Relaxed structures from a DFT study of Al substituting for Si at the coincidence interface of B20 CoSi(001) with Ti-terminated TiN(111)

They can include metastable forms and reference structures, such as a clean host or a free molecule. Learned potentials proposed many of the starting structures, and made any amorphous part.

A slab (AlCo72N45Si71Ti60, net moment 9.5 μB), relaxed in r2SCAN with the first 54 atoms held:
249
Lattice="8.7644 0 0 -4.3822 13.1466 0 0 0 34.04" pbc="T T F"
N 2.917 3.534 12.516
N 0.014 3.611 12.501
N -1.472 6.168 12.519
N 1.44 6.208 12.533
N 4.38 0.949 12.618
N 1.45 0.997 12.553
N 7.294 0.954 12.572
N 5.823 3.569 12.569
N 4.365 6.162 12.551
N -0.006 8.824 12.609
N 2.901 8.774 12.597
N 5.819 8.817 12.614
N -1.475 11.44 12.634
N 4.403 11.509 12.608
N 1.457 11.472 12.668
Ti 7.329 2.768 13.596
Ti 2.895 5.268 13.582
Ti 2.973 10.552 13.641
Ti 0.004 0.122 13.714
Ti 2.877 0.099 13.688
Ti -0.015 5.352 13.735
Ti -1.472 7.897 13.672
Ti 5.854 0.094 13.85
Ti 4.371 2.693 13.777
Ti 1.453 2.789 13.754
Ti 5.835 5.296 13.75
Ti 1.444 7.903 13.841
Ti 4.337 7.865 13.765
Ti -2.953 10.542 13.784
Ti -0.01 10.596 13.877
Si 2.731 1.835 15.731
Co -0.924 4.048 15.664
Co 3.558 4.154 15.66
Si 2.69 6.474 15.738
Si 6.923 1.785 15.807
Si -1.687 6.347 15.753
Co -0.784 8.612 15.798
Co 3.519 8.699 15.791
Co -0.718 12.825 15.825
Co 3.406 12.785 15.813
Si -1.666 10.73 15.935
Si 2.469 10.727 15.968
Si 1.313 4.169 16.13
Si -3.056 12.839 16.119
Si 5.69 4.057 16.34
Si 5.723 8.518 16.328
Co 0.435 1.923 16.429
Co 0.453 6.366 16.543
Co 4.849 6.366 16.525
Si 1.326 8.508 16.544
Co 4.838 10.729 16.612
Si 1.307 12.811 16.645
Co 4.795 1.92 16.656
Co 0.402 10.696 16.824
Ti -0.01 0.081 6.525
Ti 2.912 0.08 6.527
Ti 5.834 0.082 6.528
Ti 1.451 2.716 6.506
Ti 4.373 2.715 6.508
Ti 7.296 2.717 6.51
Ti -0.01 5.357 6.502
Ti 2.911 5.357 6.504
Ti 5.835 5.36 6.506
Ti -1.471 7.991 6.52
Ti 1.449 7.992 6.52
Ti 4.374 7.991 6.521
Ti -2.931 10.608 6.532
Ti -0.01 10.608 6.534
Ti 2.912 10.61 6.536
N -0.01 1.831 7.635
N 2.916 1.831 7.636
N 5.833 1.831 7.638
N -1.473 4.468 7.623
N 1.453 4.468 7.624
N 4.373 4.469 7.624
N -0.011 7.105 7.64
N 2.912 7.104 7.638
N 5.833 7.106 7.642
N -1.47 9.73 7.661
N 1.451 9.73 7.662
N 4.371 9.729 7.66
N 2.91 12.35 7.658
N -2.928 12.35 7.658
N -0.009 12.35 7.66
Ti -0.013 3.582 8.833
Ti 2.917 3.58 8.838
Ti 5.832 3.575 8.836
Ti -1.471 6.214 8.845
Ti 1.453 6.214 8.834
Ti 4.37 6.211 8.841
Ti 4.373 0.946 8.862
Ti 7.293 0.949 8.858
Ti 1.454 0.953 8.853
Ti -2.93 8.847 8.875
Ti -0.011 8.845 8.874
Ti 2.909 8.843 8.872
Ti -1.464 11.472 8.885
Ti 1.45 11.469 8.883
Ti 4.373 11.471 8.874
N -0.009 0.074 10.124
N 2.921 0.064 10.126
N 5.829 0.068 10.136
N 1.457 2.704 10.092
N 4.378 2.697 10.097
N 7.291 2.704 10.094
N -0.01 5.345 10.091
N 2.914 5.334 10.084
N 5.83 5.337 10.091
N -1.475 7.966 10.121
N 1.448 7.971 10.124
N 4.372 7.966 10.119
N -2.929 10.59 10.14
N 2.908 10.589 10.141
N -0.009 10.589 10.152
Ti 0.006 1.829 11.339
Ti 1.438 4.448 11.306
Ti 4.392 4.443 11.346
Ti -1.482 4.471 11.341
Ti 2.917 1.825 11.356
Ti 5.827 1.812 11.358
Ti -0.004 7.092 11.363
Ti 2.906 7.094 11.361
Ti 5.819 7.078 11.369
Ti -1.464 9.723 11.417
Ti 1.437 9.722 11.421
Ti 4.372 9.714 11.395
Ti -2.937 12.325 11.366
Ti 0.008 12.326 11.438
Ti 2.908 12.355 11.401
Co 2.558 0.957 17.847
Co -1.783 5.375 17.844
Co 2.594 5.376 17.804
Co 7.02 0.998 17.944
Si -0.874 3.224 17.879
Si 3.455 3.244 17.883
Si -0.891 7.611 17.943
Si 3.506 7.627 17.927
Co -1.812 9.732 17.967
Co 2.615 9.761 18.01
Si -0.924 12.004 18.041
Si 3.509 11.986 18.012
Si 0.465 1.039 18.706
Si 0.475 5.404 18.676
Si 4.842 5.405 18.677
Si 4.835 1.047 18.779
Co 1.345 3.16 18.758
Co 5.741 3.175 18.787
Co 1.357 7.538 18.811
Co 5.73 7.532 18.803
Si 4.842 9.793 18.775
Si 0.468 9.78 18.859
Co -3.043 11.928 18.862
Co 1.354 11.948 18.901
Co -0.84 4.102 20.044
Co 3.523 4.1 20.037
Si 2.644 1.869 20.123
Si 7.05 1.875 20.141
Si -1.72 6.221 20.121
Si 2.665 6.224 20.113
Co -0.864 8.451 20.111
Co 3.544 8.454 20.101
Co -0.873 12.883 20.123
Co 3.546 12.878 20.126
Si -1.736 10.61 20.192
Si 2.672 10.623 20.191
Si 1.292 4.05 20.924
Si 5.672 4.053 20.927
Co 0.423 1.92 21.003
Co 4.793 1.921 21.002
Co 0.421 6.274 20.992
Co 4.799 6.271 20.987
Si 1.291 8.403 20.971
Si 5.672 8.409 20.973
Co 0.405 10.666 21.049
Co 4.8 10.665 21.045
Si -3.103 12.817 20.99
Si 1.278 12.827 20.992
Co 2.599 1.002 22.289
Co 6.985 1.003 22.287
Si -0.898 3.236 22.324
Si 3.478 3.235 22.322
Co -1.773 5.36 22.273
Co 2.608 5.361 22.271
Si -0.893 7.596 22.348
Si 3.491 7.591 22.346
Co -1.788 9.734 22.318
Co 2.601 9.72 22.272
Si -0.919 11.994 22.359
Si 3.468 11.987 22.373
Si 0.47 1.051 23.149
Si 0.475 5.416 23.142
Si 4.856 5.412 23.14
Si 4.84 1.05 23.153
Co 1.342 3.184 23.198
Co 5.721 3.182 23.196
Co 5.729 7.544 23.216
Co 1.344 7.554 23.218
Si 0.483 9.807 23.183
Si 4.834 9.792 23.19
Co -3.051 11.944 23.226
Co 1.306 11.977 23.194
Co -0.836 4.105 24.476
Co 3.544 4.104 24.474
Co 3.567 8.43 24.507
Co -0.835 8.479 24.495
Co -0.852 12.88 24.49
Co 3.552 12.914 24.485
Si 2.648 1.869 24.557
Si 7.031 1.877 24.556
Si -1.723 6.236 24.554
Si 2.657 6.234 24.556
Si -1.742 10.617 24.572
Al 2.647 10.627 24.577
Co 0.406 1.897 25.383
Co 4.785 1.888 25.379
Si 1.287 4.043 25.365
Si 5.67 4.037 25.364
Co 0.411 6.268 25.377
Co 4.798 6.252 25.384
Si 1.305 8.435 25.386
Si 5.681 8.409 25.387
Co 4.84 10.635 25.422
Co 0.354 10.651 25.407
Si -3.098 12.806 25.381
Si 1.283 12.796 25.365
Co 2.645 0.959 26.661
Co 7.029 0.956 26.654
Co -1.73 5.326 26.654
Co 2.653 5.324 26.657
Co -1.727 9.702 26.691
Co 2.665 9.687 26.741
Si -0.861 3.188 26.923
Si 3.521 3.185 26.924
Si 3.528 7.548 26.933
Si -0.855 7.558 26.928
Si 3.512 11.94 26.88
Si -0.873 11.96 26.93
Si 0.5 0.958 27.543
Si 4.889 0.951 27.54
Co 1.327 3.13 27.494
Co 5.71 3.123 27.494
Si 0.508 5.33 27.54
Si 4.894 5.324 27.545
Co 1.33 7.495 27.505
Co 5.719 7.492 27.512
Co -3.063 11.899 27.516
Co 1.325 11.89 27.497
Si 0.51 9.705 27.562
Si 4.902 9.703 27.569

A slab (AlCo72N45Si71Ti60, net moment 9.3 μB), relaxed in r2SCAN with the first 54 atoms held:
249
Lattice="8.7644 0 0 -4.3822 13.1466 0 0 0 34.04" pbc="T T F"
N 2.917 3.534 12.516
N 0.014 3.611 12.501
N -1.472 6.168 12.519
N 1.44 6.208 12.533
N 4.38 0.949 12.618
N 1.45 0.997 12.553
N 7.294 0.954 12.572
N 5.823 3.569 12.569
N 4.365 6.162 12.551
N -0.006 8.824 12.609
N 2.901 8.774 12.597
N 5.819 8.817 12.614
N -1.475 11.44 12.634
N 4.403 11.509 12.608
N 1.457 11.472 12.668
Ti 7.329 2.768 13.596
Ti 2.895 5.268 13.582
Ti 2.973 10.552 13.641
Ti 0.004 0.122 13.714
Ti 2.877 0.099 13.688
Ti -0.015 5.352 13.735
Ti -1.472 7.897 13.672
Ti 5.854 0.094 13.85
Ti 4.371 2.693 13.777
Ti 1.453 2.789 13.754
Ti 5.835 5.296 13.75
Ti 1.444 7.903 13.841
Ti 4.337 7.865 13.765
Ti -2.953 10.542 13.784
Ti -0.01 10.596 13.877
Si 2.731 1.835 15.731
Co -0.924 4.048 15.664
Co 3.558 4.154 15.66
Si 2.69 6.474 15.738
Si 6.923 1.785 15.807
Si -1.687 6.347 15.753
Co -0.784 8.612 15.798
Co 3.519 8.699 15.791
Co -0.718 12.825 15.825
Co 3.406 12.785 15.813
Si -1.666 10.73 15.935
Si 2.469 10.727 15.968
Si 1.313 4.169 16.13
Si -3.056 12.839 16.119
Si 5.69 4.057 16.34
Si 5.723 8.518 16.328
Co 0.435 1.923 16.429
Co 0.453 6.366 16.543
Co 4.849 6.366 16.525
Si 1.326 8.508 16.544
Co 4.838 10.729 16.612
Si 1.307 12.811 16.645
Co 4.795 1.92 16.656
Co 0.402 10.696 16.824
Ti -0.01 0.081 6.525
Ti 2.912 0.08 6.527
Ti 5.834 0.082 6.527
Ti 1.451 2.716 6.506
Ti 4.373 2.715 6.508
Ti 7.296 2.717 6.51
Ti -0.01 5.357 6.502
Ti 2.911 5.357 6.504
Ti 5.835 5.36 6.505
Ti -1.471 7.991 6.52
Ti 1.449 7.992 6.52
Ti 4.374 7.992 6.521
Ti -2.931 10.608 6.531
Ti -0.01 10.608 6.534
Ti 2.913 10.61 6.536
N -0.01 1.831 7.635
N 2.916 1.831 7.636
N 5.833 1.831 7.638
N -1.472 4.468 7.623
N 1.453 4.468 7.624
N 4.373 4.469 7.624
N -0.011 7.105 7.639
N 2.912 7.104 7.637
N 5.833 7.106 7.642
N -1.47 9.73 7.661
N 1.451 9.73 7.662
N 4.371 9.729 7.66
N 2.91 12.35 7.658
N -2.928 12.35 7.658
N -0.009 12.351 7.66
Ti -0.012 3.582 8.833
Ti 2.917 3.58 8.838
Ti 5.832 3.575 8.835
Ti -1.471 6.214 8.845
Ti 1.453 6.214 8.834
Ti 4.37 6.211 8.841
Ti 4.373 0.946 8.862
Ti 7.293 0.949 8.858
Ti 1.454 0.953 8.853
Ti -2.93 8.847 8.875
Ti -0.011 8.846 8.874
Ti 2.909 8.843 8.872
Ti -1.464 11.473 8.884
Ti 1.45 11.469 8.883
Ti 4.373 11.471 8.874
N -0.009 0.074 10.124
N 2.921 0.064 10.126
N 5.829 0.068 10.136
N 1.457 2.704 10.092
N 4.378 2.697 10.097
N 7.291 2.704 10.094
N -0.01 5.345 10.091
N 2.914 5.334 10.084
N 5.83 5.337 10.091
N -1.475 7.966 10.121
N 1.448 7.971 10.124
N 4.372 7.966 10.118
N -2.929 10.59 10.139
N 2.909 10.589 10.141
N -0.009 10.589 10.151
Ti 0.006 1.829 11.339
Ti 1.438 4.448 11.306
Ti 4.392 4.443 11.346
Ti -1.482 4.471 11.341
Ti 2.917 1.825 11.356
Ti 5.827 1.812 11.358
Ti -0.004 7.092 11.362
Ti 2.906 7.094 11.361
Ti 5.819 7.078 11.368
Ti -1.464 9.723 11.417
Ti 1.437 9.722 11.421
Ti 4.372 9.714 11.395
Ti -2.937 12.325 11.366
Ti 0.008 12.326 11.438
Ti 2.908 12.355 11.401
Co 2.559 0.957 17.848
Co -1.782 5.374 17.843
Co 2.593 5.376 17.804
Co 7.019 0.997 17.944
Si -0.875 3.223 17.879
Si 3.454 3.243 17.883
Si -0.892 7.611 17.942
Si 3.506 7.628 17.928
Co -1.811 9.732 17.966
Co 2.615 9.761 18.011
Si -0.923 12.005 18.041
Si 3.509 11.985 18.013
Si 0.465 1.038 18.706
Si 0.474 5.404 18.675
Si 4.842 5.405 18.676
Si 4.835 1.046 18.781
Co 1.345 3.159 18.759
Co 5.74 3.174 18.787
Co 1.358 7.54 18.812
Co 5.729 7.534 18.8
Si 4.842 9.793 18.775
Si 0.469 9.781 18.859
Co -3.041 11.93 18.86
Co 1.355 11.947 18.904
Co -0.843 4.1 20.043
Co 3.521 4.098 20.036
Si 2.643 1.866 20.125
Si 7.047 1.874 20.142
Si -1.723 6.22 20.116
Si 2.663 6.223 20.111
Co -0.862 8.451 20.108
Co 3.536 8.459 20.106
Co -0.869 12.881 20.127
Co 3.545 12.878 20.126
Si -1.732 10.613 20.187
Si 2.669 10.623 20.199
Si 1.289 4.047 20.922
Si 5.668 4.05 20.924
Co 0.421 1.916 21.004
Co 4.791 1.915 21.006
Co 0.418 6.275 20.988
Co 4.796 6.272 20.983
Si 1.295 8.409 20.974
Si 5.672 8.411 20.964
Co 4.802 10.666 21.039
Si -3.1 12.818 20.988
Si 1.281 12.82 21.001
Co 0.412 10.667 21.052
Co 2.603 0.996 22.292
Co 6.983 0.998 22.289
Si -0.904 3.232 22.32
Si 3.474 3.231 22.32
Co -1.78 5.359 22.267
Co 2.603 5.36 22.267
Si -0.902 7.592 22.338
Si 3.483 7.594 22.337
Co -1.781 9.737 22.306
Co 2.603 9.74 22.312
Si -0.908 11.994 22.367
Si 3.478 11.993 22.361
Si 0.466 5.41 23.133
Si 4.848 5.412 23.133
Si 0.466 1.043 23.154
Si 4.845 1.042 23.161
Co 1.336 3.18 23.195
Co 5.716 3.182 23.192
Co 1.336 7.549 23.205
Co 5.717 7.55 23.206
Si 0.472 9.795 23.174
Si 4.851 9.793 23.167
Co -3.047 11.946 23.229
Co 1.338 11.945 23.233
Si 2.641 1.864 24.549
Si 7.023 1.871 24.55
Co -0.848 4.106 24.469
Co 3.535 4.107 24.467
Si -1.736 6.237 24.542
Si 2.646 6.237 24.545
Co -0.841 8.477 24.483
Co 3.539 8.477 24.482
Co -0.843 12.873 24.502
Co 3.533 12.884 24.481
Si -1.732 10.618 24.557
Si 2.66 10.631 24.59
Co 0.392 1.895 25.378
Co 4.774 1.901 25.378
Si 1.276 4.04 25.357
Si 5.658 4.046 25.357
Co 0.396 6.259 25.364
Co 4.78 6.267 25.367
Si 1.28 8.403 25.367
Si 5.665 8.414 25.371
Co 0.402 10.642 25.396
Co 4.805 10.627 25.382
Si -3.13 12.799 25.4
Si 1.295 12.803 25.408
Co -1.746 5.338 26.644
Co 2.638 5.332 26.644
Co 2.631 0.976 26.652
Co 6.99 1.022 26.663
Co -1.742 9.708 26.658
Co 2.62 9.67 26.665
Si -0.913 11.97 26.829
Si -0.872 3.206 26.929
Si 3.51 3.202 26.919
Si -0.87 7.559 26.915
Si 3.516 7.553 26.932
Al 3.473 11.956 26.964
Co 1.316 3.134 27.487
Co 5.691 3.159 27.496
Si 0.493 5.33 27.531
Si 4.876 5.351 27.535
Co 1.316 7.483 27.491
Co 5.704 7.513 27.495
Si 0.489 9.674 27.549
Si 4.876 9.721 27.55
Co -3.015 11.894 27.544
Si 0.49 0.97 27.556
Si 4.866 0.991 27.554
Co 1.192 11.887 27.558

A slab (AlCo72N45Si71Ti60, net moment 9.5 μB), relaxed in r2SCAN with the first 54 atoms held:
249
Lattice="8.7644 0 0 -4.3822 13.1466 0 0 0 34.04" pbc="T T F"
N 2.917 3.534 12.516
N 0.014 3.611 12.501
N -1.472 6.168 12.519
N 1.44 6.208 12.533
N 4.38 0.949 12.618
N 1.45 0.997 12.553
N 7.294 0.954 12.572
N 5.823 3.569 12.569
N 4.365 6.162 12.551
N -0.006 8.824 12.609
N 2.901 8.774 12.597
N 5.819 8.817 12.614
N -1.475 11.44 12.634
N 4.403 11.509 12.608
N 1.457 11.472 12.668
Ti 7.329 2.768 13.596
Ti 2.895 5.268 13.582
Ti 2.973 10.552 13.641
Ti 0.004 0.122 13.714
Ti 2.877 0.099 13.688
Ti -0.015 5.352 13.735
Ti -1.472 7.897 13.672
Ti 5.854 0.094 13.85
Ti 4.371 2.693 13.777
Ti 1.453 2.789 13.754
Ti 5.835 5.296 13.75
Ti 1.444 7.903 13.841
Ti 4.337 7.865 13.765
Ti -2.953 10.542 13.784
Ti -0.01 10.596 13.877
Si 2.731 1.835 15.731
Co -0.924 4.048 15.664
Co 3.558 4.154 15.66
Si 2.69 6.474 15.738
Si 6.923 1.785 15.807
Si -1.687 6.347 15.753
Co -0.784 8.612 15.798
Co 3.519 8.699 15.791
Co -0.718 12.825 15.825
Co 3.406 12.785 15.813
Si -1.666 10.73 15.935
Si 2.469 10.727 15.968
Si 1.313 4.169 16.13
Si -3.056 12.839 16.119
Si 5.69 4.057 16.34
Si 5.723 8.518 16.328
Co 0.435 1.923 16.429
Co 0.453 6.366 16.543
Co 4.849 6.366 16.525
Si 1.326 8.508 16.544
Co 4.838 10.729 16.612
Si 1.307 12.811 16.645
Co 4.795 1.92 16.656
Co 0.402 10.696 16.824
Ti -0.01 0.081 6.525
Ti 2.912 0.08 6.527
Ti 5.834 0.082 6.527
Ti 1.451 2.716 6.506
Ti 4.373 2.715 6.508
Ti 7.296 2.717 6.51
Ti -0.01 5.357 6.502
Ti 2.911 5.357 6.504
Ti 5.835 5.36 6.505
Ti -1.471 7.991 6.52
Ti 1.449 7.992 6.52
Ti 4.374 7.991 6.52
Ti -2.931 10.608 6.531
Ti -0.01 10.608 6.534
Ti 2.912 10.61 6.536
N -0.01 1.831 7.635
N 2.915 1.831 7.636
N 5.833 1.831 7.638
N -1.472 4.468 7.623
N 1.453 4.468 7.624
N 4.373 4.469 7.624
N -0.011 7.105 7.639
N 2.912 7.104 7.637
N 5.833 7.106 7.642
N -1.47 9.73 7.661
N 1.451 9.73 7.662
N 4.371 9.729 7.66
N 2.91 12.35 7.658
N -2.928 12.35 7.658
N -0.009 12.35 7.66
Ti -0.012 3.582 8.833
Ti 2.917 3.58 8.838
Ti 5.832 3.575 8.835
Ti -1.471 6.214 8.845
Ti 1.453 6.214 8.834
Ti 4.37 6.211 8.841
Ti 4.373 0.946 8.862
Ti 7.293 0.949 8.858
Ti 1.454 0.953 8.853
Ti -2.93 8.847 8.875
Ti -0.011 8.845 8.874
Ti 2.909 8.843 8.872
Ti -1.464 11.472 8.884
Ti 1.45 11.469 8.883
Ti 4.373 11.471 8.874
N -0.009 0.074 10.124
N 2.921 0.064 10.126
N 5.829 0.068 10.136
N 1.457 2.704 10.092
N 4.378 2.697 10.097
N 7.291 2.704 10.094
N -0.01 5.345 10.091
N 2.914 5.334 10.084
N 5.83 5.337 10.091
N -1.475 7.966 10.121
N 1.448 7.971 10.124
N 4.372 7.966 10.118
N -2.929 10.59 10.139
N 2.908 10.589 10.141
N -0.009 10.589 10.151
Ti 0.006 1.829 11.339
Ti 1.438 4.448 11.306
Ti 4.392 4.443 11.346
Ti -1.482 4.471 11.341
Ti 2.917 1.825 11.356
Ti 5.827 1.812 11.358
Ti -0.004 7.092 11.363
Ti 2.906 7.094 11.361
Ti 5.819 7.078 11.368
Ti -1.464 9.723 11.417
Ti 1.437 9.722 11.421
Ti 4.372 9.714 11.395
Ti -2.937 12.325 11.366
Ti 0.008 12.326 11.438
Ti 2.908 12.355 11.401
Co 2.559 0.957 17.848
Co -1.784 5.373 17.843
Co 2.592 5.376 17.803
Co 7.018 0.997 17.944
Si -0.875 3.223 17.879
Si 3.454 3.243 17.883
Si -0.892 7.611 17.941
Si 3.506 7.628 17.927
Co -1.811 9.733 17.966
Co 2.615 9.762 18.011
Si -0.923 12.005 18.041
Si 3.508 11.985 18.014
Si 0.464 1.038 18.705
Si 0.473 5.402 18.675
Si 4.84 5.406 18.676
Si 4.835 1.046 18.781
Co 1.344 3.158 18.758
Co 5.739 3.174 18.787
Co 1.358 7.54 18.811
Co 5.729 7.534 18.799
Si 4.841 9.794 18.774
Si 0.469 9.781 18.861
Co -3.041 11.93 18.86
Co 1.354 11.945 18.905
Co -0.846 4.099 20.043
Co 3.52 4.099 20.037
Si 2.643 1.867 20.124
Si 7.045 1.872 20.143
Si -1.726 6.218 20.116
Si 2.662 6.224 20.111
Co -0.863 8.451 20.105
Co 3.536 8.46 20.104
Co -0.869 12.881 20.127
Co 3.543 12.878 20.126
Si -1.73 10.613 20.187
Si 2.668 10.621 20.203
Si 1.287 4.045 20.922
Si 5.665 4.051 20.924
Co 0.421 1.916 21.006
Co 4.79 1.917 21.006
Co 0.414 6.267 20.982
Co 4.796 6.274 20.984
Si 1.294 8.407 20.973
Si 5.671 8.411 20.961
Co 4.803 10.669 21.04
Si -3.101 12.82 20.985
Si 1.28 12.819 21.002
Co 0.41 10.662 21.06
Co 2.598 0.999 22.292
Co 6.984 0.996 22.292
Si -0.906 3.232 22.32
Si 3.473 3.235 22.323
Co -1.785 5.356 22.269
Co 2.599 5.358 22.264
Si -0.902 7.591 22.334
Si 3.483 7.597 22.34
Co -1.79 9.737 22.308
Co 2.603 9.74 22.315
Si -0.908 11.993 22.365
Si 3.477 11.991 22.364
Si 0.462 5.409 23.137
Si 4.843 5.418 23.136
Si 0.461 1.045 23.155
Si 4.845 1.048 23.155
Co 1.335 3.181 23.198
Co 5.715 3.185 23.195
Co 1.33 7.529 23.165
Co 5.721 7.549 23.203
Si 0.475 9.781 23.195
Si 4.852 9.806 23.17
Co 1.337 11.946 23.232
Co -3.049 11.953 23.226
Co -0.857 4.1 24.467
Co 3.528 4.12 24.471
Si -1.739 6.237 24.547
Co -0.893 8.488 24.468
Co 3.574 8.491 24.482
Co -0.85 12.89 24.487
Co 3.535 12.88 24.494
Si 2.641 1.876 24.556
Si 7.024 1.871 24.552
Si 2.628 6.257 24.553
Si -1.738 10.635 24.57
Si 2.641 10.616 24.594
Co 0.394 1.897 25.378
Co 4.776 1.901 25.376
Si 1.274 4.047 25.366
Si 5.654 4.049 25.359
Co 0.378 6.222 25.378
Co 4.774 6.274 25.371
Al 1.295 8.422 25.396
Si 5.67 8.43 25.374
Co 0.383 10.699 25.399
Co 4.787 10.666 25.396
Si -3.104 12.819 25.379
Si 1.277 12.825 25.38
Co 2.64 0.971 26.659
Co 7.023 0.974 26.66
Co -1.75 5.333 26.652
Co 2.639 5.342 26.66
Co -1.726 9.727 26.671
Co 2.686 9.766 26.726
Si -0.871 3.197 26.925
Si 3.51 3.201 26.92
Si -0.851 7.572 26.888
Si 3.493 7.59 26.901
Si -0.867 11.975 26.936
Si 3.517 11.983 26.935
Si 0.499 0.969 27.547
Si 4.879 0.979 27.546
Co 1.319 3.135 27.496
Co 5.697 3.144 27.491
Si 4.874 5.346 27.533
Co 5.705 7.517 27.487
Co -3.054 11.911 27.506
Co 1.319 11.928 27.516
Si 0.492 5.327 27.551
Co 1.316 7.491 27.594
Si 0.528 9.735 27.558
Si 4.908 9.73 27.558
